Relaxed structures from a DFT study of interstitial Zr in Si (Fd-3m)

They can include metastable forms, forms that only their symmetry keeps from distorting, and reference structures, such as a clean host or a free molecule. Many lattices were held, and may come from another functional. Learned potentials proposed many of the starting structures, and made any amorphous part.

A supercell with the defect (216 Si and 1 Zr atoms, charge +2), relaxed in HSE06:
217
Lattice="16.3327 0 0 0 0 16.3327 0 -16.3327 0" pbc="T T T"
Si 6.119 -15.651 0.681
Si 0.724 -15.619 0.71
Si 3.415 -12.919 0.684
Si 8.822 -12.904 0.663
Si 14.323 -12.888 0.708
Si 0.691 -10.197 0.684
Si 6.122 -10.201 0.68
Si 11.569 -10.202 0.681
Si 3.41 -7.489 0.679
Si 8.843 -7.488 0.687
Si 14.293 -7.491 0.68
Si 0.707 -4.788 0.663
Si 6.122 -4.768 0.685
Si 11.551 -4.778 0.7
Si 8.832 -2.06 0.7
Si 3.409 -2.042 0.681
Si 11.497 -15.461 0.751
Si 14.486 -2.11 0.751
Si 4.765 -14.289 2.045
Si 15.658 -14.285 2.048
Si 2.044 -11.566 2.042
Si 7.473 -11.557 2.049
Si 12.932 -11.548 2.05
Si 4.762 -8.848 2.046
Si 10.205 -8.848 2.044
Si 15.655 -8.846 2.045
Si 2.054 -6.138 2.049
Si 7.482 -6.128 2.045
Si 12.932 -6.14 2.044
Si 4.763 -3.406 2.044
Si 7.469 -0.679 2.044
Si 10.109 -14.211 2.14
Si 15.732 -3.5 2.14
Si 10.198 -3.412 2.052
Si 2.064 -0.68 2.051
Si 12.912 -0.698 2.073
Si 8.811 -15.674 3.439
Si 3.414 -15.65 3.415
Si 14.295 -15.65 3.404
Si 0.686 -12.924 3.409
Si 6.121 -12.928 3.406
Si 11.586 -12.904 3.427
Si 3.403 -10.208 3.405
Si 8.845 -10.206 3.405
Si 14.294 -10.197 3.413
Si 0.682 -7.49 3.405
Si 6.123 -7.488 3.405
Si 11.563 -7.489 3.407
Si 3.405 -4.766 3.405
Si 8.837 -4.773 3.412
Si 14.269 -4.799 3.439
Si 11.55 -2.06 3.418
Si 0.707 -2.025 3.428
Si 6.122 -2.047 3.406
Si 2.045 -14.289 4.766
Si 7.467 -14.284 4.783
Si 12.929 -14.293 4.771
Si 4.763 -11.567 4.767
Si 10.201 -11.557 4.777
Si 15.654 -11.565 4.766
Si 2.043 -8.848 4.766
Si 7.483 -8.847 4.767
Si 12.929 -8.842 4.768
Si 4.764 -6.128 4.766
Si 10.205 -6.128 4.767
Si 15.659 -6.144 4.782
Si 2.053 -3.41 4.777
Si 7.482 -3.406 4.767
Si 12.931 -3.404 4.78
Si 4.769 -0.682 4.769
Si 10.206 -0.679 4.78
Si 15.65 -0.682 4.773
Si 6.116 -15.653 6.134
Si 11.569 -15.651 6.13
Si 0.684 -15.649 6.124
Si 3.403 -12.928 6.127
Si 8.844 -12.928 6.128
Si 14.295 -12.928 6.124
Si 0.683 -10.208 6.127
Si 6.124 -10.208 6.126
Si 11.57 -10.201 6.128
Si 3.403 -7.487 6.126
Si 8.844 -7.488 6.127
Si 14.29 -7.495 6.134
Si 0.682 -4.766 6.128
Si 6.123 -4.767 6.127
Si 11.564 -4.768 6.128
Si 3.409 -2.04 6.128
Si 8.843 -2.047 6.127
Si 14.293 -2.042 6.13
Si 4.76 -14.288 7.49
Si 10.204 -14.289 7.484
Si 15.655 -14.288 7.483
Si 2.044 -11.567 7.486
Si 7.482 -11.567 7.487
Si 12.931 -11.564 7.479
Si 15.655 -8.851 7.49
Si 4.764 -8.848 7.486
Si 10.204 -8.848 7.487
Si 2.043 -6.128 7.487
Si 7.483 -6.128 7.486
Si 12.929 -6.129 7.481
Si 4.762 -3.408 7.488
Si 10.205 -3.406 7.487
Si 15.655 -3.406 7.486
Si 2.046 -0.68 7.481
Si 7.481 -0.682 7.48
Si 12.93 -0.681 7.484
Si 3.405 -15.654 8.845
Si 14.293 -15.651 8.838
Si 8.834 -15.649 8.835
Si 0.682 -12.928 8.843
Si 6.122 -12.928 8.846
Si 11.565 -12.919 8.834
Si 3.403 -10.208 8.846
Si 8.844 -10.208 8.847
Si 14.29 -10.206 8.846
Si 0.682 -7.488 8.847
Si 6.124 -7.487 8.846
Si 11.571 -7.489 8.839
Si 3.401 -4.767 8.848
Si 8.845 -4.766 8.844
Si 14.294 -4.775 8.835
Si 0.691 -2.045 8.835
Si 6.122 -2.04 8.841
Si 11.569 -2.043 8.84
Si 2.049 -14.285 10.2
Si 7.483 -14.289 10.204
Si 12.932 -14.278 10.185
Si 4.764 -11.567 10.206
Si 10.208 -11.566 10.206
Si 15.658 -11.562 10.2
Si 2.043 -8.848 10.206
Si 7.483 -8.848 10.206
Si 12.931 -8.841 10.204
Si 4.763 -6.128 10.207
Si 10.201 -6.138 10.196
Si 15.653 -6.126 10.205
Si 2.043 -3.402 10.206
Si 7.473 -3.41 10.196
Si 12.931 -3.413 10.186
Si 4.769 -0.68 10.204
Si 10.198 -0.68 10.186
Si 15.665 -0.678 10.186
Si 0.7 -15.666 11.549
Si 11.539 -15.618 11.525
Si 14.277 -12.91 11.55
Si 11.586 -4.788 11.543
Si 14.323 -2.07 11.525
Si 8.822 -2.024 11.543
Si 6.125 -15.648 11.566
Si 3.406 -12.928 11.567
Si 8.84 -12.924 11.563
Si 0.682 -10.205 11.568
Si 6.123 -10.207 11.566
Si 11.566 -10.197 11.559
Si 3.403 -7.488 11.567
Si 8.844 -7.489 11.568
Si 14.295 -7.485 11.566
Si 0.686 -4.769 11.563
Si 6.121 -4.766 11.568
Si 3.414 -2.045 11.559
Si 12.903 -0.706 12.773
Si 4.766 -14.288 12.927
Si 10.201 -14.284 12.923
Si 15.709 -14.234 12.874
Si 2.049 -11.561 12.924
Si 7.484 -11.565 12.928
Si 12.932 -11.546 12.917
Si 4.76 -8.85 12.927
Si 10.205 -8.846 12.927
Si 15.656 -8.843 12.927
Si 2.045 -6.126 12.929
Si 7.468 -6.143 12.923
Si 12.929 -6.132 12.932
Si 10.111 -3.499 12.851
Si 4.764 -3.406 12.927
Si 15.659 -3.409 12.923
Si 2.064 -0.678 12.917
Si 7.476 -0.682 12.931
Si 11.499 -2.108 14.099
Si 14.368 -15.582 14.215
Si 3.412 -15.651 14.289
Si 8.845 -15.648 14.286
Si 0.7 -12.91 14.306
Si 6.126 -12.928 14.287
Si 11.541 -12.887 14.258
Si 3.404 -10.206 14.292
Si 8.836 -10.197 14.288
Si 14.293 -10.199 14.289
Si 0.683 -7.485 14.287
Si 6.116 -7.494 14.292
Si 11.569 -7.491 14.289
Si 3.414 -4.775 14.288
Si 8.811 -4.799 14.313
Si 14.294 -4.764 14.288
Si 0.725 -2.069 14.259
Si 6.119 -2.042 14.289
Si 15.664 -11.547 15.65
Zr 12.94 -0.673 15.649
Si 2.065 -14.278 15.65
Si 7.478 -14.293 15.653
Si 12.903 -14.138 15.678
Si 4.77 -11.564 15.651
Si 10.199 -11.548 15.65
Si 2.046 -8.841 15.652
Si 7.482 -8.842 15.653
Si 12.93 -8.845 15.652
Si 4.768 -6.129 15.653
Si 10.206 -6.14 15.651
Si 15.651 -6.132 15.653
Si 2.064 -3.412 15.651
Si 7.47 -3.404 15.651
Si 12.913 -3.432 15.671
Si 4.766 -0.681 15.652
Si 10.176 -0.697 15.67
Si 15.81 -0.707 15.68
